Relaxed structures from a DFT study of the reaction Ru(dmpd)2* → Ru(CH3C(CH)CHC(CH2)CH3)(dmpd)* + H* on Ru(0001) precovered with 5.0 H per nm²

They can include metastable forms and reference structures, such as a clean host or a free molecule. Learned potentials proposed many of the starting structures, and made any amorphous part.

A slab (H8Ru100), relaxed in rev-vdW-DF2 with the first 50 atoms held:
108
Lattice="13.5531 0 0 -6.7765 11.7373 0 0 0 27.5" pbc="T T F"
Ru 0 1.565 6
Ru 2.711 1.565 6
Ru 5.421 1.565 6
Ru 8.132 1.565 6
Ru 10.842 1.565 6
Ru -1.355 3.912 6
Ru 1.355 3.912 6
Ru 4.066 3.912 6
Ru 6.777 3.912 6
Ru 9.487 3.912 6
Ru -2.711 6.26 6
Ru 0 6.26 6
Ru 2.711 6.26 6
Ru 5.421 6.26 6
Ru 8.132 6.26 6
Ru -4.066 8.607 6
Ru -1.355 8.607 6
Ru 1.355 8.607 6
Ru 4.066 8.607 6
Ru 6.776 8.607 6
Ru -5.421 10.955 6
Ru -2.711 10.955 6
Ru 0 10.955 6
Ru 2.711 10.955 6
Ru 5.421 10.955 6
Ru 1.355 0.782 8.138
Ru 4.066 0.782 8.138
Ru 6.777 0.782 8.138
Ru 9.487 0.782 8.138
Ru 12.198 0.782 8.138
Ru 0 3.13 8.138
Ru 2.711 3.13 8.138
Ru 5.421 3.13 8.138
Ru 8.132 3.13 8.138
Ru 10.843 3.13 8.138
Ru -1.355 5.477 8.138
Ru 1.355 5.477 8.138
Ru 4.066 5.477 8.138
Ru 6.777 5.477 8.138
Ru 9.487 5.477 8.138
Ru -2.711 7.825 8.138
Ru 0 7.825 8.138
Ru 2.711 7.825 8.138
Ru 5.421 7.825 8.138
Ru 8.132 7.825 8.138
Ru -4.066 10.172 8.138
Ru -1.355 10.172 8.138
Ru 1.355 10.172 8.138
Ru 4.066 10.172 8.138
Ru 6.777 10.172 8.138
Ru 0.001 1.57 10.274
Ru 2.706 1.572 10.265
Ru 5.421 1.566 10.276
Ru 8.135 1.57 10.267
Ru 10.844 1.566 10.273
Ru -1.348 3.91 10.258
Ru 1.356 3.907 10.271
Ru 4.064 3.909 10.268
Ru 6.771 3.914 10.264
Ru 9.487 3.912 10.272
Ru -2.707 6.257 10.265
Ru 0.002 6.257 10.28
Ru 2.709 6.258 10.276
Ru 5.419 6.259 10.261
Ru 8.133 6.262 10.264
Ru -4.073 8.612 10.26
Ru -1.357 8.601 10.262
Ru 1.357 8.608 10.267
Ru 4.071 8.607 10.26
Ru 6.777 8.604 10.267
Ru 2.711 10.948 10.267
Ru -5.42 10.958 10.262
Ru -2.713 10.954 10.273
Ru -0.001 10.954 10.273
Ru 5.421 10.956 10.267
Ru 1.36 0.77 12.327
Ru 4.049 0.788 12.348
Ru 6.766 0.793 12.348
Ru 12.222 0.78 12.333
Ru 0.001 3.131 12.335
Ru 2.719 3.13 12.333
Ru 5.423 3.144 12.332
Ru 8.118 3.122 12.347
Ru 10.854 3.139 12.346
Ru -1.374 5.458 12.348
Ru 4.089 5.47 12.328
Ru 2.733 7.813 12.348
Ru 5.385 7.818 12.35
Ru -1.337 10.174 12.347
Ru 6.763 10.205 12.348
Ru 9.494 0.782 12.374
Ru 1.372 5.451 12.355
Ru 6.758 5.455 12.351
Ru 9.5 5.459 12.355
Ru -2.7 7.824 12.363
Ru 0.005 7.842 12.372
Ru 8.136 7.821 12.43
Ru -4.063 10.199 12.355
Ru 1.347 10.169 12.36
Ru 4.07 10.172 12.354
H 5.416 0.006 13.426
H 9.489 2.345 13.43
H 8.115 6.23 13.422
H -1.361 7.056 13.43
H 1.382 7.051 13.418
H -4.059 8.632 13.431
H 6.746 8.622 13.405
H 2.714 10.951 13.437
